Relaxed structures from a DFT study of the gas-phase protolysis Nb((CH3)3CN)(N(CH3)2)3 + HCOOH → Nb((CH3)3CN)(N(CH3)2)2(HCOO) + HN(CH3)2

They can include metastable forms and fragments. Learned potentials proposed many of the starting structures.

A free molecule (9 C, 22 H, 3 N, 1 Nb and 2 O atoms, singlet), relaxed in ωB97X-D3(BJ):
37
pbc="F F F"
Nb 0.627 -0.691 -0.108
C 0.825 3.16 0.372
H 0.661 4.242 0.24
H 1.84 2.913 0.025
H 0.762 2.928 1.447
C -0.216 2.351 -0.416
C -0.106 2.669 -1.914
H 0.901 2.417 -2.282
H -0.292 3.739 -2.102
H -0.84 2.084 -2.489
C -1.632 2.656 0.095
H -1.718 2.408 1.164
H -2.377 2.06 -0.455
H -1.872 3.723 -0.036
N 0.049 0.945 -0.222
C -0.729 -3.151 -1.112
H -0.7 -3.582 -2.13
H 0.142 -3.543 -0.569
H -1.646 -3.52 -0.614
N -0.708 -1.695 -1.163
C -1.856 -1.172 -1.883
H -1.864 -1.533 -2.929
H -1.831 -0.076 -1.894
H -2.804 -1.496 -1.414
C 0.695 -2.411 2.329
H -0.248 -2.802 2.754
H 1.024 -3.089 1.529
H 1.464 -2.446 3.124
N 0.524 -1.052 1.832
C 0.098 -0.15 2.887
H -0.043 0.862 2.489
H 0.851 -0.106 3.697
H -0.855 -0.485 3.339
O 2.286 -2.457 -0.415
C 2.998 -1.56 -0.906
H 4.016 -1.78 -1.284
O 2.572 -0.357 -0.986

The products' complex (11 C, 29 H, 4 N, 1 Nb and 2 O atoms, singlet), relaxed in ωB97X-D3(BJ):
47
pbc="F F F"
Nb 0.146 -0.711 -0.289
C -2.161 2.488 -0.534
H -2.709 2.003 0.289
H -2.448 1.99 -1.471
H -2.472 3.544 -0.588
C -0.645 2.375 -0.305
C 0.119 3.024 -1.469
H 1.205 2.924 -1.32
H -0.138 2.531 -2.418
H -0.127 4.096 -1.553
C -0.275 3.061 1.02
H 0.809 3.007 1.201
H -0.789 2.573 1.863
H -0.567 4.124 1.005
N -0.299 0.976 -0.237
C -1.414 -2.806 -1.792
H -1.031 -3.362 -0.925
H -2.512 -2.955 -1.83
H -0.983 -3.274 -2.701
N -1.084 -1.398 -1.7
C -1.615 -0.645 -2.813
H -1.225 -1.022 -3.78
H -2.722 -0.71 -2.858
H -1.334 0.412 -2.731
C -0.444 -2.838 1.76
H 0.223 -3.349 1.05
H -1.402 -3.391 1.792
H 0.012 -2.924 2.769
N -0.645 -1.449 1.387
C -1.487 -0.76 2.342
H -2.482 -1.243 2.421
H -1.637 0.283 2.036
H -1.043 -0.768 3.359
C 3.001 0.788 0.425
H 3.178 0.645 -0.647
H 2.441 1.721 0.561
H 3.965 0.872 0.959
N 2.19 -0.324 0.95
C 1.943 -0.15 2.39
H 2.879 0.069 2.936
H 1.483 -1.056 2.8
H 1.243 0.684 2.532
O 1.791 -0.759 -1.859
C 2.056 -1.983 -1.694
H 2.761 -2.476 -2.395
O 1.543 -2.645 -0.757
H 2.704 -1.191 0.819

The reactants' complex (11 C, 29 H, 4 N, 1 Nb and 2 O atoms, singlet), relaxed in ωB97X-D3(BJ):
47
pbc="F F F"
Nb -0.332 0.023 0.217
C -0.265 1.41 -3.524
H 0.142 1.734 -4.496
H -0.822 2.25 -3.081
H -0.973 0.585 -3.699
C 0.86 0.958 -2.582
C 1.619 -0.23 -3.193
H 0.936 -1.077 -3.361
H 2.42 -0.563 -2.516
H 2.071 0.049 -4.159
C 1.828 2.12 -2.312
H 1.293 2.966 -1.856
H 2.296 2.466 -3.248
H 2.622 1.801 -1.62
N 0.275 0.548 -1.327
C -2.236 -2.121 0.911
H -3.323 -2.05 0.716
H -2.033 -1.597 1.859
H -1.985 -3.186 1.074
N -1.46 -1.557 -0.182
C -1.735 -2.206 -1.448
H -1.145 -1.742 -2.249
H -1.482 -3.283 -1.407
H -2.807 -2.129 -1.716
C 2.43 -1.148 0.623
H 2.056 -1.847 -0.141
H 3.04 -0.379 0.113
H 3.093 -1.718 1.302
N 1.312 -0.559 1.357
C 1.778 0.378 2.38
H 0.926 0.778 2.949
H 2.446 -0.131 3.1
H 2.338 1.226 1.942
C -1.912 1.384 2.262
H -1.583 2.142 2.997
H -1.652 0.403 2.694
H -3.014 1.444 2.178
N -1.258 1.59 0.977
C -1.515 2.902 0.417
H -2.598 3.069 0.261
H -1.15 3.7 1.093
H -1.005 3.006 -0.55
O -0.744 -1.344 3.909
C -0.121 -2.381 3.786
H -0.238 -3.23 4.493
O 0.744 -2.65 2.837
H 0.868 -1.805 2.221
